Relaxed structures from a DFT study of these cases:
- the reaction Cu(C2H5)* + Cl* + C2H6(g) → Cu(C2H5)2* + HCl(g) at a top Cu atom (originally bonded to 4 Cl) on CuCl2(001)
- the reaction Cu(C2H5)2* → Cu vacancy + Cu(C2H5)2(g) at a top Cu atom (originally bonded to 4 Cl) on CuCl2(001)
- the reaction Cu* + 2 Cl* → Cu vacancy + CuCl2(g) at a top Cu atom (originally bonded to 4 Cl) on CuCl2(001)
- the reaction Cu* + 2 Cl* + 2 C2H6(g) → Cu vacancy + Cu(C2H5)2(g) + 2 HCl(g) at a top Cu atom (originally bonded to 4 Cl) on CuCl2(001)
- the etch reaction CuCl2(s) + 2 C2H6(g) → Cu(C2H5)2(g) + 2 HCl(g) of bulk CuCl2 (C2/m)
- a top Cu atom (originally bonded to 4 Cl) carrying 1 C2H5 (the surface has 1 Cl fewer) on CuCl2(001)
- a top Cu atom (originally bonded to 4 Cl) carrying 2 C2H5 (the surface has 2 Cl fewer) on CuCl2(001)

They can include metastable forms and reference structures, such as a clean host or a free molecule. Learned potentials proposed many of the starting structures, and made any amorphous part.

A slab (4 C, 58 Cl, 30 Cu and 10 H atoms, net moment 28 μB), relaxed in r2SCAN+rVV10 with the first 30 atoms held:
102
Lattice="13.0369 0 0 -2.5868 12.7777 0 0 0 27.5" pbc="T T F"
Cl 9.778 0.508 6
Cl 6.129 1.36 6
Cl 2.48 2.212 6.001
Cl 11.868 3.064 6
Cl 8.219 3.916 6
Cl 4.57 4.767 6.001
Cl 0.921 5.619 6
Cl 10.309 6.471 6
Cl 6.66 7.323 6.001
Cl 3.011 8.175 6
Cl -0.638 9.027 6
Cl 8.75 9.879 6
Cl 5.101 10.73 6
Cl 1.452 11.582 6
Cl -2.197 12.434 6.001
Cu 4.473 0.582 7.36
Cu 0.824 1.434 7.36
Cu 10.212 2.286 7.36
Cu 6.563 3.138 7.36
Cu 2.914 3.989 7.36
Cu -0.735 4.841 7.36
Cu 8.653 5.693 7.36
Cu 5.004 6.545 7.36
Cu 1.355 7.397 7.36
Cu 10.743 8.249 7.36
Cu 7.094 9.1 7.36
Cu 3.445 9.952 7.36
Cu -0.204 10.804 7.36
Cu 9.184 11.656 7.36
Cu 5.535 12.508 7.36
Cl 12.195 0.665 8.708
Cl 8.554 1.505 8.719
Cl 4.909 2.356 8.715
Cl 1.25 3.218 8.711
Cl 10.641 4.068 8.716
Cl 6.994 4.916 8.72
Cl 3.356 5.762 8.728
Cl -0.298 6.62 8.722
Cl 9.085 7.473 8.72
Cl 5.443 8.318 8.725
Cl 1.791 9.172 8.721
Cl -1.855 10.022 8.714
Cl 7.533 10.873 8.726
Cl 3.88 11.729 8.719
Cl 0.228 12.582 8.717
Cl 3.377 3.506 11.647
Cl 9.79 11.314 11.593
Cl 4.871 0.247 11.725
Cl 1.247 1.107 11.686
Cl 10.554 2.006 11.703
Cl 6.947 2.843 11.747
Cl -0.384 4.568 11.726
Cl 0.187 10.456 11.743
Cl 5.927 12.144 11.729
Cl 8.935 5.456 11.781
Cl 1.793 7.067 11.785
Cl 11.09 7.929 11.775
Cl 3.756 9.683 11.765
Cl 7.312 8.81 12.054
Cl 5.325 6.404 12.242
Cu 7.818 10.888 12.602
Cu 3.418 5.469 12.782
Cu 12.61 0.311 13.01
Cu 1.68 2.891 13.047
Cu 2.023 8.99 13.03
Cu 4.119 11.519 13.012
Cu 8.948 1.202 13.097
Cu 5.247 2.08 13.054
Cu 11.058 3.727 13.12
Cu 0.062 6.307 13.122
Cu -1.555 9.748 13.082
Cu 0.563 12.293 13.058
Cu 7.339 4.617 13.155
Cu 9.407 7.199 13.153
Cu 5.84 8.105 13.793
H 3.633 7.606 14.253
Cl 8.289 12.334 14.288
Cl 3.602 1.277 14.426
Cl -0.029 2.116 14.372
Cl 2.049 4.714 14.384
Cl 2.512 10.733 14.445
Cl -1.076 11.518 14.439
Cl 7.316 0.375 14.456
Cl 9.404 2.951 14.473
Cl 5.832 3.661 14.549
Cl 11.471 5.505 14.483
Cl 0.524 8.086 14.476
Cl 9.954 8.91 14.537
Cl 7.906 6.29 14.628
H 7.33 9.616 14.619
H 5.698 10.323 14.862
C 4.376 7.841 15.029
C 6.348 9.47 15.076
H 4.803 5.76 15.446
H 4.066 8.751 15.531
C 4.593 6.689 15.97
H 3.683 6.532 16.562
C 6.516 9.233 16.551
H 5.405 6.876 16.672
H 7.125 8.35 16.753
H 7.049 10.091 16.975
H 5.572 9.142 17.088

A slab (4 C, 58 Cl, 30 Cu and 10 H atoms, net moment 28 μB), relaxed in r2SCAN+rVV10 with the first 30 atoms held:
102
Lattice="13.0369 0 0 -2.5868 12.7777 0 0 0 27.5" pbc="T T F"
Cl 9.778 0.508 6
Cl 6.129 1.36 6
Cl 2.48 2.212 6.001
Cl 11.868 3.064 6
Cl 8.219 3.916 6
Cl 4.57 4.767 6.001
Cl 0.921 5.619 6
Cl 10.309 6.471 6
Cl 6.66 7.323 6.001
Cl 3.011 8.175 6
Cl -0.638 9.027 6
Cl 8.75 9.879 6
Cl 5.101 10.73 6
Cl 1.452 11.582 6
Cl -2.197 12.434 6.001
Cu 4.473 0.582 7.36
Cu 0.824 1.434 7.36
Cu 10.212 2.286 7.36
Cu 6.563 3.138 7.36
Cu 2.914 3.989 7.36
Cu -0.735 4.841 7.36
Cu 8.653 5.693 7.36
Cu 5.004 6.545 7.36
Cu 1.355 7.397 7.36
Cu 10.743 8.249 7.36
Cu 7.094 9.1 7.36
Cu 3.445 9.952 7.36
Cu -0.204 10.804 7.36
Cu 9.184 11.656 7.36
Cu 5.535 12.508 7.36
Cl 12.197 0.662 8.71
Cl 8.556 1.504 8.721
Cl 4.908 2.357 8.713
Cl 1.247 3.218 8.708
Cl 10.642 4.067 8.716
Cl 6.993 4.918 8.718
Cl 3.355 5.763 8.726
Cl -0.297 6.619 8.721
Cl 9.085 7.474 8.72
Cl 5.445 8.317 8.726
Cl 1.794 9.171 8.723
Cl -1.855 10.023 8.716
Cl 7.533 10.872 8.728
Cl 3.882 11.727 8.722
Cl 0.228 12.583 8.717
Cl 3.332 3.509 11.601
Cl 9.749 11.302 11.641
Cl 4.855 0.266 11.708
Cl 1.217 1.092 11.697
Cl 10.569 1.995 11.708
Cl 6.92 2.87 11.712
Cl -0.358 4.559 11.724
Cl 8.969 5.445 11.745
Cl 0.195 10.465 11.741
Cl 1.815 7.075 11.79
Cl 11.12 7.925 11.761
Cl 3.798 9.68 11.814
Cl 5.927 12.156 11.77
Cl 5.344 6.418 12.148
Cl 7.306 8.819 12.158
Cu 7.815 10.869 12.736
Cu 3.495 5.429 12.792
Cu 5.217 2.119 13.028
Cu 1.665 2.888 13.035
Cu 2.045 8.988 13.047
Cu 4.091 11.559 13.014
Cu 0.548 12.315 13.044
Cu 12.586 0.299 13.052
Cu 8.932 1.238 13.084
Cu 11.077 3.722 13.117
Cu 7.328 4.641 13.097
Cu 0.106 6.295 13.128
Cu -1.535 9.74 13.075
Cu 9.475 7.156 13.151
Cu 5.859 8.049 13.833
H 3.773 7.169 14.265
Cl 7.217 0.507 14.396
Cl 3.586 1.303 14.412
Cl -0.03 2.12 14.387
Cl 2.084 4.704 14.374
Cl 2.493 10.764 14.447
Cl -1.076 11.518 14.435
Cl 8.269 12.338 14.37
Cl 9.405 2.966 14.465
Cl 5.724 3.793 14.472
Cl 11.51 5.495 14.482
Cl 0.561 8.072 14.491
Cl 10.016 8.868 14.544
Cl 7.991 6.211 14.611
H 7.447 9.32 14.893
C 4.371 7.701 15.02
H 3.89 8.653 15.233
H 5.533 10.936 15.282
C 6.524 9.014 15.393
C 5.812 10.178 16.013
H 5.167 5.971 16.061
H 6.752 8.222 16.101
C 4.559 6.856 16.252
H 3.581 6.505 16.6
H 4.918 9.893 16.569
H 6.491 10.67 16.72
H 5.012 7.419 17.068

A slab (4 C, 58 Cl, 30 Cu and 10 H atoms, net moment 28 μB), relaxed in r2SCAN+rVV10 with the first 30 atoms held:
102
Lattice="13.0369 0 0 -2.5868 12.7777 0 0 0 27.5" pbc="T T F"
Cl 9.778 0.508 6
Cl 6.129 1.36 6
Cl 2.48 2.212 6.001
Cl 11.868 3.064 6
Cl 8.219 3.916 6
Cl 4.57 4.767 6.001
Cl 0.921 5.619 6
Cl 10.309 6.471 6
Cl 6.66 7.323 6.001
Cl 3.011 8.175 6
Cl -0.638 9.027 6
Cl 8.75 9.879 6
Cl 5.101 10.73 6
Cl 1.452 11.582 6
Cl -2.197 12.434 6.001
Cu 4.473 0.582 7.36
Cu 0.824 1.434 7.36
Cu 10.212 2.286 7.36
Cu 6.563 3.138 7.36
Cu 2.914 3.989 7.36
Cu -0.735 4.841 7.36
Cu 8.653 5.693 7.36
Cu 5.004 6.545 7.36
Cu 1.355 7.397 7.36
Cu 10.743 8.249 7.36
Cu 7.094 9.1 7.36
Cu 3.445 9.952 7.36
Cu -0.204 10.804 7.36
Cu 9.184 11.656 7.36
Cu 5.535 12.508 7.36
Cl 12.197 0.662 8.711
Cl 8.555 1.504 8.72
Cl 4.909 2.357 8.713
Cl 1.248 3.217 8.709
Cl 10.642 4.067 8.716
Cl 6.994 4.918 8.718
Cl 3.355 5.763 8.727
Cl -0.297 6.619 8.722
Cl 9.086 7.473 8.72
Cl 5.445 8.317 8.726
Cl 1.794 9.171 8.723
Cl -1.855 10.022 8.716
Cl 7.534 10.872 8.728
Cl 3.883 11.727 8.722
Cl 0.228 12.582 8.717
Cl 3.338 3.503 11.606
Cl 9.76 11.298 11.637
Cl 4.861 0.255 11.71
Cl 1.223 1.087 11.699
Cl 10.573 1.991 11.706
Cl 6.925 2.86 11.714
Cl -0.352 4.553 11.722
Cl 8.974 5.438 11.743
Cl 0.201 10.455 11.743
Cl 1.822 7.065 11.793
Cl 11.126 7.917 11.762
Cl 3.805 9.668 11.814
Cl 5.931 12.151 11.759
Cl 7.313 8.815 12.148
Cl 5.35 6.414 12.157
Cu 7.811 10.876 12.708
Cu 3.498 5.426 12.794
Cu 5.222 2.106 13.029
Cu 1.673 2.881 13.041
Cu 2.052 8.979 13.048
Cu 4.101 11.549 13.014
Cu 0.554 12.306 13.046
Cu 12.592 0.292 13.052
Cu 8.937 1.228 13.082
Cu 11.083 3.718 13.117
Cu 7.334 4.634 13.097
Cu 0.109 6.286 13.128
Cu 9.476 7.15 13.149
Cu -1.531 9.733 13.076
Cu 5.865 8.064 13.828
H 3.787 7.173 14.275
Cl 7.231 0.491 14.4
Cl 3.593 1.293 14.415
Cl -0.023 2.11 14.389
Cl 2.09 4.698 14.379
Cl 2.504 10.75 14.448
Cl -1.07 11.508 14.437
Cl 8.268 12.33 14.36
Cl 9.411 2.958 14.461
Cl 5.735 3.778 14.472
Cl 11.514 5.489 14.485
Cl 0.568 8.064 14.49
Cl 10.02 8.861 14.542
Cl 7.996 6.204 14.611
H 7.43 9.392 14.865
C 4.391 7.7 15.028
H 3.906 8.646 15.258
C 6.537 9.036 15.384
H 5.471 10.923 15.374
H 5.219 5.964 16.032
H 6.818 8.231 16.059
C 5.807 10.153 16.067
C 4.609 6.843 16.246
H 3.641 6.482 16.61
H 4.949 9.817 16.65
H 6.498 10.645 16.763
H 5.075 7.399 17.059

A molecule (4 C, 1 Cu and 10 H atoms, net moment 1 μB), relaxed in r2SCAN+rVV10:
15
pbc="F F F"
Cu -1.099 -0.493 -0.904
C -1.648 1.049 0.105
C -0.669 1.42 1.198
H -1.77 1.842 -0.639
H -2.631 0.763 0.498
H 0.315 1.663 0.792
H -0.538 0.609 1.917
H -1.01 2.298 1.761
C 0.481 -1.582 -1.029
C 1.696 -0.95 -0.384
H 0.604 -1.726 -2.109
H 0.203 -2.533 -0.564
H 1.955 0.001 -0.852
H 2.576 -1.6 -0.466
H 1.536 -0.762 0.679

A molecule (4 C, 1 Cu and 10 H atoms, net moment 1 μB), relaxed in r2SCAN+rVV10:
15
pbc="F F F"
Cu 0.092 -0.021 0.11
C 1.026 0.154 -1.57
C 2.421 -0.443 -1.483
H 1.037 1.225 -1.787
H 0.398 -0.352 -2.307
H 2.402 -1.509 -1.249
H 3.039 0.05 -0.73
H 2.948 -0.338 -2.441
C -1.72 0.228 0.724
C -1.802 0.104 2.237
H -2.308 -0.534 0.207
H -2.02 1.214 0.365
H -1.191 0.851 2.748
H -1.489 -0.879 2.592
H -2.834 0.251 2.583
